Relaxed structures from a DFT study of these cases:
- the reaction MoCl5 → MoCl4* + Cl* on wurtzite CoO(0001) with 5.7 bridging OH per nm² (a model of cobalt's native oxide)
- MoCl5 adsorbed on wurtzite CoO(0001) with 5.7 bridging OH per nm² (a model of cobalt's native oxide)

They can include metastable forms and reference structures, such as a clean host or a free molecule. Learned potentials proposed many of the starting structures, and made any amorphous part.

A slab (Cl5Co48H16MoO56, net moment 3 μB), relaxed in r2SCAN+rVV10 with the first 40 atoms held:
126
Lattice="12.7368 0 0 -6.3684 11.0304 0 0 0 27.5" pbc="T T F"
H 1.754 0.906 6.001
H 8.122 0.905 6.001
H 0.161 3.662 6
H 6.529 3.664 6.001
H -1.429 6.42 6.001
H 4.937 6.42 6.001
H -3.023 9.176 6.001
H 3.343 9.178 6.001
O 1.616 0.842 6.953
O 7.983 0.842 6.953
O 4.662 0.851 7.036
O 11.029 0.853 7.035
O 0.023 3.598 6.952
O 3.07 3.609 7.035
O 6.391 3.6 6.953
O 9.437 3.61 7.036
O -1.568 6.356 6.953
O 1.477 6.366 7.036
O 4.799 6.357 6.953
O 7.845 6.368 7.035
O -3.161 9.113 6.953
O -0.115 9.124 7.035
O 3.206 9.114 6.953
O 6.253 9.126 7.036
Co -0.131 1.685 7.573
Co 6.238 1.686 7.574
Co -1.722 4.443 7.574
Co 4.645 4.444 7.574
Co -3.314 7.199 7.574
Co 3.053 7.201 7.574
Co -4.906 9.958 7.574
Co 1.46 9.959 7.574
Co 3.228 1.888 7.74
Co 9.595 1.89 7.74
Co 1.635 4.645 7.739
Co 8.002 4.647 7.74
Co 0.044 7.403 7.741
Co 6.411 7.405 7.74
Co -1.55 10.16 7.74
Co 4.818 10.162 7.739
O 6.34 1.791 9.517
O -0.061 1.884 9.518
O 4.74 4.525 9.524
O -1.674 4.645 9.515
O 3.198 7.311 9.497
O -3.257 7.398 9.523
O -4.829 10.13 9.525
O 1.569 10.054 9.511
O 3.227 1.809 9.704
O 9.543 1.9 9.691
O 1.621 4.524 9.686
O 7.917 4.638 9.684
O 0.05 7.316 9.696
O 6.347 7.437 9.68
O -1.57 10.064 9.713
O 4.761 10.184 9.692
Co 1.527 0.948 10.138
Co 7.947 0.873 10.131
Co 4.782 6.379 10.132
Co 3.172 9.148 10.131
Co 6.333 3.626 10.154
Co -0.087 3.73 10.191
Co -1.666 6.48 10.163
Co -3.263 9.219 10.235
Co 1.661 6.376 10.317
Co 7.922 6.496 10.349
Co 4.812 0.882 10.383
Co 11.136 0.999 10.387
Co 3.195 3.644 10.431
Co 9.526 3.751 10.377
Co 0.038 9.158 10.377
Co 6.347 9.277 10.403
O 8.02 0.684 12.028
O 1.468 0.969 12.036
O 6.407 3.446 12.032
O 4.901 6.2 12.017
O 3.245 8.964 12.021
O -0.187 3.805 12.094
O -1.662 6.588 12.076
O -3.313 9.243 12.168
O 9.492 3.803 12.342
O 1.837 6.283 12.254
O 7.883 6.509 12.29
O 4.896 0.799 12.372
O 11.105 1.054 12.372
O 3.266 3.583 12.415
O 0.121 9.078 12.378
O 6.306 9.343 12.359
Co 0.107 7.139 12.696
Co 0.014 2.021 12.807
Co 4.931 4.48 12.824
Co 3.414 7.221 12.817
Co 1.787 9.984 12.85
Co 3.162 1.68 12.868
Co 6.555 1.708 12.852
Co 9.394 1.903 12.857
Co -3.241 7.436 12.923
Co -1.612 9.936 12.856
Co 4.617 10.17 12.872
Co 7.802 4.631 12.964
Co -1.64 4.805 12.974
Co 6.262 7.406 12.967
Co -4.79 10.287 13.013
Co 1.498 4.475 13.124
O -0.025 5.646 14.018
O 7.951 2.024 14.215
O 1.016 2.891 14.229
O 6.282 4.734 14.223
O 4.727 7.486 14.223
O 3.171 10.282 14.221
O 2.616 0.426 14.252
O -1.881 8.522 14.355
H -0.986 8.203 14.576
H 1.579 2.327 14.773
Cl -3.128 5.677 14.814
H 7.85 2.704 14.89
H 6.187 5.407 14.907
H 4.62 8.163 14.9
Cl 7.752 8.532 14.868
H 3.054 10.985 14.87
H 3.075 0.096 15.039
H -0.125 5.795 14.97
Mo -2.886 7.952 16.107
Cl -0.739 7.253 16.811
Cl -2.713 10.054 17.005
Cl 8.661 6.911 17.754

A slab (Cl5Co48H16MoO56, net moment 1 μB), relaxed in r2SCAN+rVV10 with the first 40 atoms held:
126
Lattice="12.7368 0 0 -6.3684 11.0304 0 0 0 27.5" pbc="T T F"
H 1.754 0.906 6.001
H 8.122 0.905 6.001
H 0.161 3.662 6
H 6.529 3.664 6.001
H -1.429 6.42 6.001
H 4.937 6.42 6.001
H -3.023 9.176 6.001
H 3.343 9.178 6.001
O 1.616 0.842 6.953
O 7.983 0.842 6.953
O 4.662 0.851 7.036
O 11.029 0.853 7.035
O 0.023 3.598 6.952
O 3.07 3.609 7.035
O 6.391 3.6 6.953
O 9.437 3.61 7.036
O -1.568 6.356 6.953
O 1.477 6.366 7.036
O 4.799 6.357 6.953
O 7.845 6.368 7.035
O -3.161 9.113 6.953
O -0.115 9.124 7.035
O 3.206 9.114 6.953
O 6.253 9.126 7.036
Co -0.131 1.685 7.573
Co 6.238 1.686 7.574
Co -1.722 4.443 7.574
Co 4.645 4.444 7.574
Co -3.314 7.199 7.574
Co 3.053 7.201 7.574
Co -4.906 9.958 7.574
Co 1.46 9.959 7.574
Co 3.228 1.888 7.74
Co 9.595 1.89 7.74
Co 1.635 4.645 7.739
Co 8.002 4.647 7.74
Co 0.044 7.403 7.741
Co 6.411 7.405 7.74
Co -1.55 10.16 7.74
Co 4.818 10.162 7.739
O -0.057 1.838 9.517
O 6.28 1.807 9.524
O -1.63 4.598 9.532
O 4.732 4.617 9.509
O 3.135 7.327 9.524
O -3.242 7.365 9.517
O -4.825 10.118 9.516
O 1.595 10.123 9.495
O 3.202 1.837 9.701
O 9.541 1.872 9.688
O 1.588 4.595 9.699
O 7.981 4.597 9.687
O 0.012 7.311 9.689
O 6.379 7.37 9.686
O -1.574 10.121 9.703
O 4.811 10.138 9.675
Co 7.907 0.933 10.121
Co 6.328 3.671 10.108
Co 3.187 9.186 10.121
Co 1.533 0.928 10.171
Co -0.05 3.661 10.193
Co -1.664 6.443 10.193
Co 4.748 6.449 10.158
Co -3.242 9.196 10.155
Co 0.05 9.177 10.274
Co 4.76 0.922 10.439
Co 11.128 0.946 10.379
Co 3.195 3.693 10.36
Co 9.566 3.703 10.415
Co 1.599 6.426 10.419
Co 7.963 6.444 10.388
Co 6.376 9.209 10.398
O 7.851 0.848 12.023
O 6.295 3.576 12.016
O 3.197 9.139 12.024
O 1.518 0.873 12.083
O -0.074 3.589 12.107
O -1.726 6.439 12.117
O 4.755 6.397 12.059
O -3.235 9.211 12.076
O 0.16 9.093 12.219
O 11.093 0.946 12.301
O 3.225 3.675 12.305
O 7.975 6.378 12.321
O 6.356 9.175 12.327
O 9.572 3.67 12.386
O 1.648 6.405 12.396
O 4.728 0.838 12.469
Co 4.836 4.61 12.746
Co -1.546 9.911 12.729
Co 1.692 10.117 12.732
Co 6.375 1.832 12.778
Co -1.548 4.652 12.773
Co 3.26 7.395 12.766
Co -4.787 10.128 12.826
Co -0.02 1.826 12.958
Co 3.009 1.794 12.998
Co 9.409 1.763 13.008
Co 1.497 4.501 13.049
Co 7.825 4.511 13.004
Co -0.094 7.273 13.025
Co -3.228 7.423 12.968
Co 6.287 7.271 13.148
Co 4.7 10.049 13.128
O -1.596 8.347 14.043
O 7.751 2.626 14.061
O 1.562 2.732 14.094
O 6.191 5.343 14.084
O -0.188 5.423 14.071
O 4.57 8.147 14.109
O 2.95 10.932 14.054
O -3.671 11 14.386
H -2.778 10.635 14.532
Cl 7.983 8.102 14.85
Cl 12.382 0.243 14.907
H 1.51 2.575 15.048
H 7.664 2.609 15.017
H 6.12 5.304 15.041
H -0.295 5.411 15.026
H -1.747 8.483 14.991
H 2.888 10.903 15.012
H 4.53 8.153 15.07
Mo -4.669 10.428 16.082
Cl -2.558 9.702 16.878
Cl 1.895 1.471 17.081
Cl 6.725 9.366 17.63

A slab (Cl5Co48H16MoO56, net moment 1 μB), relaxed in r2SCAN+rVV10 with the first 40 atoms held:
126
Lattice="12.7368 0 0 -6.3684 11.0304 0 0 0 27.5" pbc="T T F"
H 1.754 0.906 6.001
H 8.122 0.905 6.001
H 0.161 3.662 6
H 6.529 3.664 6.001
H -1.429 6.42 6.001
H 4.937 6.42 6.001
H -3.023 9.176 6.001
H 3.343 9.178 6.001
O 1.616 0.842 6.953
O 7.983 0.842 6.953
O 4.662 0.851 7.036
O 11.029 0.853 7.035
O 0.023 3.598 6.952
O 3.07 3.609 7.035
O 6.391 3.6 6.953
O 9.437 3.61 7.036
O -1.568 6.356 6.953
O 1.477 6.366 7.036
O 4.799 6.357 6.953
O 7.845 6.368 7.035
O -3.161 9.113 6.953
O -0.115 9.124 7.035
O 3.206 9.114 6.953
O 6.253 9.126 7.036
Co -0.131 1.685 7.573
Co 6.238 1.686 7.574
Co -1.722 4.443 7.574
Co 4.645 4.444 7.574
Co -3.314 7.199 7.574
Co 3.053 7.201 7.574
Co -4.906 9.958 7.574
Co 1.46 9.959 7.574
Co 3.228 1.888 7.74
Co 9.595 1.89 7.74
Co 1.635 4.645 7.739
Co 8.002 4.647 7.74
Co 0.044 7.403 7.741
Co 6.411 7.405 7.74
Co -1.55 10.16 7.74
Co 4.818 10.162 7.739
O 6.343 1.789 9.515
O -0.092 1.869 9.517
O -1.684 4.628 9.515
O 4.733 4.608 9.539
O 3.164 7.326 9.547
O -3.251 7.422 9.501
O 1.56 10.039 9.523
O -4.827 10.19 9.495
O 3.248 1.819 9.704
O 9.533 1.898 9.701
O 1.637 4.522 9.69
O 7.948 4.635 9.689
O 0.03 7.283 9.68
O 6.345 7.39 9.702
O -1.553 10.083 9.693
O 4.731 10.175 9.704
Co 7.936 0.86 10.135
Co 1.53 0.998 10.144
Co 6.325 3.645 10.121
Co -0.085 3.719 10.143
Co -1.681 6.473 10.149
Co 3.145 9.156 10.218
Co -3.255 9.255 10.164
Co 1.62 6.368 10.343
Co 4.741 6.421 10.258
Co 7.969 6.491 10.331
Co 0.015 9.123 10.349
Co 6.369 9.271 10.28
Co 4.822 0.882 10.397
Co 11.115 0.995 10.393
Co 3.233 3.648 10.411
Co 9.531 3.741 10.401
O 8.048 0.669 12.044
O 6.377 3.468 12.024
O 1.448 1.078 12.053
O -0.172 3.789 12.054
O -1.772 6.529 12.055
O -3.354 9.312 12.071
O 4.834 6.397 12.234
O 3.243 9.095 12.18
O 6.367 9.341 12.238
O 1.65 6.26 12.309
O 7.985 6.499 12.299
O 0.029 8.981 12.313
O 4.883 0.778 12.387
O 11.065 1.047 12.407
O 3.324 3.586 12.409
O 9.487 3.783 12.399
Co 6.541 1.708 12.78
Co 6.366 7.467 12.817
Co 1.63 9.929 12.831
Co 4.732 10.179 12.828
Co 3.172 1.671 12.903
Co 9.366 1.891 12.885
Co -0.032 2.028 12.874
Co 1.557 4.382 12.888
Co 4.966 4.537 12.903
Co 7.779 4.638 12.871
Co -1.632 4.768 12.875
Co -0.055 7.107 12.891
Co 3.228 7.268 12.867
Co -3.204 7.537 12.887
Co -1.64 9.905 12.914
Co -4.795 10.336 12.874
O 2.551 0.351 14.233
O 0.951 3.072 14.233
O -0.65 5.808 14.242
O -2.222 8.581 14.244
O 7.889 1.969 14.259
O 6.386 4.71 14.264
O 4.666 9.899 14.695
H 7.803 0.393 14.832
O 1.314 10.439 14.752
H 1.483 2.62 14.897
H 7.744 2.704 14.867
H -0.088 5.375 14.893
H 6.369 5.426 14.913
H -1.666 8.145 14.898
H -3.318 10.935 14.924
Cl 6.82 7.865 15.031
Cl 3.065 7.388 15.121
H 1.785 10.03 15.503
Mo 4.831 9.061 16.217
Cl 6.355 10.424 17.228
Cl 3.033 10.007 17.346
Cl 5.062 7.26 17.665

A slab (Cl5Co48H16MoO56, net moment 1 μB), relaxed in r2SCAN+rVV10 with the first 40 atoms held:
126
Lattice="12.7368 0 0 -6.3684 11.0304 0 0 0 27.5" pbc="T T F"
H 1.754 0.906 6.001
H 8.122 0.905 6.001
H 0.161 3.662 6
H 6.529 3.664 6.001
H -1.429 6.42 6.001
H 4.937 6.42 6.001
H -3.023 9.176 6.001
H 3.343 9.178 6.001
O 1.616 0.842 6.953
O 7.983 0.842 6.953
O 4.662 0.851 7.036
O 11.029 0.853 7.035
O 0.023 3.598 6.952
O 3.07 3.609 7.035
O 6.391 3.6 6.953
O 9.437 3.61 7.036
O -1.568 6.356 6.953
O 1.477 6.366 7.036
O 4.799 6.357 6.953
O 7.845 6.368 7.035
O -3.161 9.113 6.953
O -0.115 9.124 7.035
O 3.206 9.114 6.953
O 6.253 9.126 7.036
Co -0.131 1.685 7.573
Co 6.238 1.686 7.574
Co -1.722 4.443 7.574
Co 4.645 4.444 7.574
Co -3.314 7.199 7.574
Co 3.053 7.201 7.574
Co -4.906 9.958 7.574
Co 1.46 9.959 7.574
Co 3.228 1.888 7.74
Co 9.595 1.89 7.74
Co 1.635 4.645 7.739
Co 8.002 4.647 7.74
Co 0.044 7.403 7.741
Co 6.411 7.405 7.74
Co -1.55 10.16 7.74
Co 4.818 10.162 7.739
O 6.341 1.789 9.52
O -0.081 1.884 9.511
O -1.673 4.638 9.512
O 4.754 4.561 9.521
O 3.17 7.301 9.52
O -3.249 7.428 9.499
O -4.869 10.141 9.522
O 1.557 10.09 9.52
O 3.215 1.808 9.684
O 9.519 1.885 9.71
O 1.641 4.552 9.695
O 7.947 4.658 9.691
O 0.057 7.307 9.691
O 6.305 7.423 9.69
O -1.537 10.053 9.683
O 4.782 10.166 9.701
Co 1.52 0.966 10.149
Co -0.071 3.729 10.134
Co -1.662 6.491 10.125
Co 3.155 9.168 10.119
Co -3.252 9.266 10.145
Co 7.918 0.88 10.232
Co 6.345 3.625 10.162
Co 4.748 6.387 10.176
Co 7.936 6.53 10.317
Co 4.798 0.869 10.357
Co 11.127 0.987 10.377
Co 3.231 3.635 10.401
Co 9.534 3.742 10.382
Co 1.633 6.386 10.385
Co 0.048 9.146 10.393
Co 6.353 9.246 10.443
O -0.148 3.798 12.041
O 4.803 6.207 12.039
O -1.748 6.54 12.032
O 3.2 9.012 12.011
O -3.298 9.34 12.042
O 1.465 1.034 12.057
O 6.473 3.488 12.067
O 7.961 0.744 12.161
O 4.84 0.741 12.293
O 7.933 6.646 12.259
O 11.12 1.026 12.368
O 3.306 3.551 12.368
O 9.515 3.787 12.377
O 1.718 6.282 12.369
O 0.135 9.005 12.35
O 6.354 9.246 12.429
Co 7.828 4.734 12.733
Co 0 2.023 12.845
Co -1.608 4.782 12.847
Co 3.33 7.269 12.782
Co -3.204 7.558 12.809
Co 6.425 1.712 12.926
Co 9.407 1.857 12.863
Co 1.594 4.375 12.869
Co 4.96 4.482 12.923
Co -0.025 7.137 12.88
Co 4.65 10.132 12.855
Co -4.776 10.293 12.853
Co 3.198 1.631 12.972
Co -1.571 9.897 12.972
Co 1.736 9.981 13.017
Co 6.216 7.325 13.122
O 6.431 5.424 14.028
O 0.972 3.07 14.214
O -0.63 5.814 14.213
O 4.576 7.66 14.204
O -2.262 8.519 14.217
O 3.283 10.275 14.24
O 2.526 0.288 14.254
O 8.116 2.347 14.396
H 8.339 3.254 14.675
Cl 5.014 2.657 14.79
H 4.36 8.423 14.758
H 1.51 2.637 14.886
H -0.078 5.355 14.856
H -1.749 8.076 14.901
Cl 0.143 10.649 14.882
H -3.308 10.91 14.944
H 6.499 5.239 14.977
H 3.226 10.84 15.025
Mo 7.038 1.747 16.1
Cl 7.491 3.965 16.806
Cl 8.962 0.862 17.001
Cl 5.576 1.212 17.769

A slab (Co48H16O56), relaxed in r2SCAN+rVV10 with the first 40 atoms held:
120
Lattice="12.7368 0 0 -6.3684 11.0304 0 0 0 27.5" pbc="T T F"
H 1.754 0.906 6
H 8.122 0.905 6.001
H 0.161 3.662 6
H 6.529 3.664 6.001
H -1.429 6.42 6.001
H 4.937 6.42 6
H -3.023 9.176 6.001
H 3.343 9.177 6.001
O 1.616 0.841 6.953
O 7.983 0.842 6.953
O 4.662 0.851 7.036
O 11.029 0.853 7.035
O 0.023 3.599 6.952
O 3.07 3.609 7.035
O 6.391 3.6 6.953
O 9.437 3.61 7.036
O -1.568 6.356 6.953
O 1.477 6.366 7.035
O 4.799 6.357 6.953
O 7.845 6.368 7.035
O -3.161 9.113 6.953
O -0.115 9.124 7.035
O 3.206 9.114 6.953
O 6.253 9.125 7.036
Co -0.131 1.685 7.573
Co 6.237 1.686 7.574
Co -1.722 4.443 7.574
Co 4.645 4.444 7.574
Co -3.314 7.199 7.574
Co 3.053 7.201 7.574
Co -4.906 9.958 7.574
Co 1.461 9.959 7.574
Co 3.227 1.888 7.74
Co 9.595 1.89 7.74
Co 1.635 4.645 7.739
Co 8.002 4.647 7.74
Co 0.044 7.403 7.741
Co 6.411 7.405 7.739
Co -1.549 10.16 7.74
Co 4.818 10.162 7.739
O -0.065 1.834 9.521
O 6.337 1.819 9.529
O -1.591 4.647 9.489
O 4.712 4.561 9.506
O -3.261 7.334 9.533
O 3.151 7.329 9.512
O -4.83 10.099 9.52
O 1.56 10.096 9.522
O 3.218 1.812 9.697
O 9.543 1.857 9.693
O 1.609 4.631 9.687
O 7.957 4.638 9.698
O 0.054 7.39 9.701
O 6.409 7.394 9.715
O -1.563 10.123 9.708
O 4.79 10.159 9.709
Co 1.546 0.921 10.129
Co -0.027 3.686 10.132
Co 6.322 3.667 10.128
Co 4.757 6.414 10.082
Co -1.612 6.486 10.127
Co -3.218 9.192 10.137
Co 3.155 9.175 10.134
Co 7.919 0.895 10.201
Co 3.164 3.661 10.346
Co 9.591 3.73 10.271
Co 4.809 0.927 10.439
Co 11.126 0.971 10.409
Co 1.617 6.457 10.419
Co 0.027 9.22 10.422
Co 6.366 9.238 10.402
Co 7.961 6.452 10.453
O -0.025 3.626 12.047
O 4.842 6.259 11.995
O -1.606 6.464 12.047
O 3.229 8.983 12.046
O 7.952 0.737 12.121
O 1.5 0.848 12.051
O 6.274 3.669 12.057
O -3.25 9.129 12.061
O 9.689 3.798 12.208
O 3.08 3.594 12.302
O 4.844 0.939 12.415
O 11.05 1.02 12.415
O 1.637 6.427 12.391
O 0.049 9.205 12.399
O 6.297 9.255 12.42
O 7.913 6.386 12.499
Co 4.703 4.49 12.721
Co -1.47 4.698 12.739
Co 0.022 1.861 12.773
Co 3.348 7.22 12.792
Co -3.142 7.361 12.789
Co -4.741 10.12 12.778
Co 6.511 1.899 12.867
Co 9.332 1.969 12.894
Co 7.913 4.399 12.882
Co 6.232 7.339 12.857
Co 1.753 10.005 12.863
Co 4.59 10.155 12.884
Co 3.049 1.738 13.011
Co 1.457 4.526 13.043
Co -0.075 7.332 13.05
Co -1.691 10.06 13.023
O 7.9 2.764 13.927
O 1.4 2.624 14.108
O -0.135 5.453 14.108
O -1.762 8.183 14.101
O -3.361 10.91 14.084
O 4.758 7.368 14.296
O 3.167 10.219 14.286
O 4.958 4.823 14.756
H 4.944 5.827 14.814
H 4.629 8.107 14.901
H 3.105 10.955 14.904
H -3.456 10.921 15.039
H 1.295 2.585 15.062
H 5.818 4.507 15.065
H -0.283 5.393 15.054
H -1.866 8.188 15.055

A slab (Cl5Co48H16MoO56, net moment 1.5 μB), relaxed in r2SCAN+rVV10 with the first 40 atoms held:
126
Lattice="12.7368 0 0 -6.3684 11.0304 0 0 0 27.5" pbc="T T F"
H 1.754 0.906 6
H 8.122 0.905 6.001
H 0.161 3.662 6
H 6.529 3.664 6.001
H -1.429 6.42 6.001
H 4.937 6.42 6
H -3.023 9.176 6.001
H 3.343 9.178 6.001
O 1.616 0.842 6.953
O 7.983 0.842 6.953
O 4.662 0.851 7.036
O 11.029 0.853 7.035
O 0.023 3.598 6.952
O 3.07 3.609 7.035
O 6.391 3.6 6.953
O 9.437 3.61 7.036
O -1.568 6.356 6.953
O 1.477 6.366 7.036
O 4.799 6.357 6.953
O 7.845 6.368 7.035
O -3.161 9.113 6.953
O -0.115 9.124 7.035
O 3.206 9.114 6.953
O 6.253 9.126 7.036
Co -0.131 1.685 7.573
Co 6.238 1.686 7.574
Co -1.722 4.443 7.574
Co 4.645 4.444 7.574
Co -3.314 7.199 7.574
Co 3.053 7.201 7.574
Co -4.906 9.958 7.574
Co 1.46 9.959 7.574
Co 3.228 1.888 7.74
Co 9.595 1.89 7.74
Co 1.635 4.645 7.739
Co 8.002 4.647 7.74
Co 0.044 7.403 7.741
Co 6.411 7.405 7.739
Co -1.55 10.16 7.74
Co 4.818 10.162 7.739
O -0.052 1.851 9.516
O 4.745 4.521 9.532
O -1.633 4.615 9.509
O -3.238 7.344 9.514
O 3.127 7.323 9.512
O -4.802 10.084 9.53
O 1.533 10.144 9.522
O 6.322 1.837 9.556
O 3.181 1.814 9.675
O 9.508 1.835 9.709
O 1.617 4.589 9.691
O 7.947 4.62 9.697
O 0.017 7.336 9.688
O 6.298 7.416 9.673
O -1.589 10.06 9.679
O 4.772 10.154 9.691
Co 4.713 6.378 10.119
Co 3.122 9.184 10.099
Co 1.536 0.905 10.159
Co -0.044 3.699 10.165
Co -1.646 6.453 10.188
Co -3.222 9.156 10.239
Co 4.754 0.869 10.317
Co 7.885 0.901 10.273
Co 6.335 3.665 10.253
Co 9.565 3.706 10.31
Co 7.907 6.498 10.295
Co 11.14 0.968 10.353
Co 3.18 3.645 10.396
Co 1.593 6.423 10.403
Co 0.018 9.179 10.38
Co 6.362 9.249 10.378
O 4.791 6.223 12.019
O 3.149 9.067 12
O 1.522 0.867 12.07
O -0.093 3.672 12.066
O -1.684 6.41 12.082
O 4.728 0.806 12.237
O 6.499 3.714 12.24
O 7.799 6.62 12.238
O -3.188 9.095 12.155
O 7.875 0.878 12.26
O 3.173 3.576 12.34
O 9.574 3.69 12.285
O 0.091 9.14 12.3
O 11.116 1.008 12.353
O 1.641 6.382 12.364
O 6.33 9.321 12.371
Co 6.271 1.835 12.702
Co 3.292 7.29 12.722
Co 0.052 1.908 12.774
Co 8.035 4.769 12.827
Co 6.146 7.423 12.819
Co -4.68 10.136 12.793
Co 4.612 10.147 12.831
Co 9.438 1.859 12.86
Co 4.805 4.475 12.86
Co -1.566 4.672 12.911
Co -3.191 7.332 13.005
Co -0.091 7.258 12.99
Co 1.702 10.021 12.993
Co 3.094 1.705 13.095
Co 1.499 4.492 13.059
Co -1.608 9.988 13.119
O 1.413 2.626 14.099
O -0.104 5.371 14.122
O -1.583 8.155 14.111
O -3.324 10.915 14.115
O 4.657 7.592 14.187
O 3.275 10.169 14.27
O 5.392 2.369 14.412
Cl 9.163 5.647 14.695
H 4.47 8.37 14.731
O 4.452 5.084 14.762
H 4.561 6.076 14.791
Cl 0.156 10.613 14.967
H 3.231 10.846 14.954
H 1.301 2.647 15.053
H -0.248 5.465 15.067
H -1.645 8.121 15.069
H -3.366 10.895 15.075
Cl 8.805 2.115 15.208
H 5.019 4.703 15.46
Mo 6.446 1.907 15.744
Cl 6.604 4.013 16.781
Cl 5.203 1.112 17.494

A slab (Cl5Co48H16MoO56, net moment 1 μB), relaxed in r2SCAN+rVV10 with the first 40 atoms held:
126
Lattice="12.7368 0 0 -6.3684 11.0304 0 0 0 27.5" pbc="T T F"
H 1.754 0.906 6.001
H 8.122 0.905 6.001
H 0.161 3.662 6
H 6.529 3.664 6.001
H -1.429 6.42 6.001
H 4.937 6.42 6.001
H -3.023 9.176 6.001
H 3.343 9.178 6.001
O 1.616 0.842 6.953
O 7.983 0.842 6.953
O 4.662 0.851 7.036
O 11.029 0.853 7.035
O 0.023 3.598 6.952
O 3.07 3.609 7.035
O 6.391 3.6 6.953
O 9.437 3.61 7.036
O -1.568 6.356 6.953
O 1.477 6.366 7.036
O 4.799 6.357 6.953
O 7.845 6.368 7.035
O -3.161 9.113 6.953
O -0.115 9.124 7.035
O 3.206 9.114 6.953
O 6.253 9.126 7.036
Co -0.131 1.685 7.573
Co 6.238 1.686 7.574
Co -1.722 4.443 7.574
Co 4.645 4.444 7.574
Co -3.314 7.199 7.574
Co 3.053 7.201 7.574
Co -4.906 9.958 7.574
Co 1.46 9.959 7.574
Co 3.228 1.888 7.74
Co 9.595 1.89 7.74
Co 1.635 4.645 7.739
Co 8.002 4.647 7.74
Co 0.044 7.403 7.741
Co 6.411 7.405 7.74
Co -1.55 10.16 7.74
Co 4.818 10.162 7.739
O -0.064 1.831 9.52
O 6.326 1.794 9.514
O -1.657 4.58 9.52
O 4.724 4.615 9.538
O 3.16 7.331 9.549
O -3.214 7.372 9.503
O 1.551 10.043 9.523
O -4.791 10.147 9.496
O 3.23 1.872 9.704
O 9.536 1.879 9.7
O 1.625 4.584 9.696
O 7.957 4.603 9.687
O 0.023 7.334 9.684
O 6.356 7.361 9.698
O -1.571 10.134 9.692
O 4.737 10.159 9.704
Co 7.918 0.864 10.123
Co 1.57 0.961 10.136
Co 6.31 3.646 10.118
Co -0.04 3.686 10.138
Co -1.632 6.43 10.14
Co -3.212 9.212 10.158
Co 3.133 9.157 10.216
Co 6.38 9.244 10.247
Co 4.732 6.421 10.26
Co 7.982 6.458 10.308
Co 4.789 0.928 10.429
Co 11.121 0.981 10.378
Co 3.205 3.697 10.445
Co 9.539 3.716 10.4
Co 1.599 6.422 10.39
Co -0.015 9.171 10.375
O 8.006 0.685 12.033
O 1.53 0.906 12.048
O 6.344 3.474 12.024
O -0.062 3.633 12.054
O -1.661 6.36 12.051
O -3.273 9.129 12.065
O 4.817 6.417 12.236
O 3.214 9.12 12.185
O 6.369 9.282 12.205
O 1.577 6.404 12.343
O 7.995 6.429 12.277
O -0.083 9.104 12.322
O 4.781 0.884 12.397
O 11.056 1.024 12.397
O 3.239 3.703 12.42
O 9.489 3.741 12.406
Co 6.483 1.706 12.771
Co 0.039 1.879 12.792
Co -1.554 4.611 12.795
Co -3.131 7.368 12.804
Co 6.389 7.416 12.798
Co 1.572 9.94 12.801
Co -4.731 10.178 12.792
Co 4.746 10.155 12.771
Co 9.346 1.855 12.884
Co 4.925 4.549 12.892
Co 7.768 4.586 12.876
Co 3.21 7.295 12.881
Co 3.072 1.786 13.066
Co 1.478 4.527 13.057
Co -0.145 7.248 13.052
Co -1.755 10.016 13.074
O 1.409 2.655 14.097
O -0.183 5.392 14.103
O -1.79 8.142 14.122
O -3.385 10.942 14.116
O 7.857 1.943 14.254
O 6.36 4.704 14.257
O 4.819 9.904 14.629
H 7.851 0.367 14.835
O 1.419 10.406 14.765
H 7.714 2.672 14.868
H 6.35 5.416 14.909
Cl 7.013 7.87 14.977
H 1.312 2.587 15.052
H -0.253 5.388 15.061
H -1.937 8.126 15.072
H -3.591 10.863 15.054
Cl 3.324 7.383 15.168
H 1.977 10.03 15.47
Mo 5.069 9.119 16.163
Cl -6.075 10.568 16.999
Cl 3.317 10.123 17.314
Cl 5.362 7.414 17.721
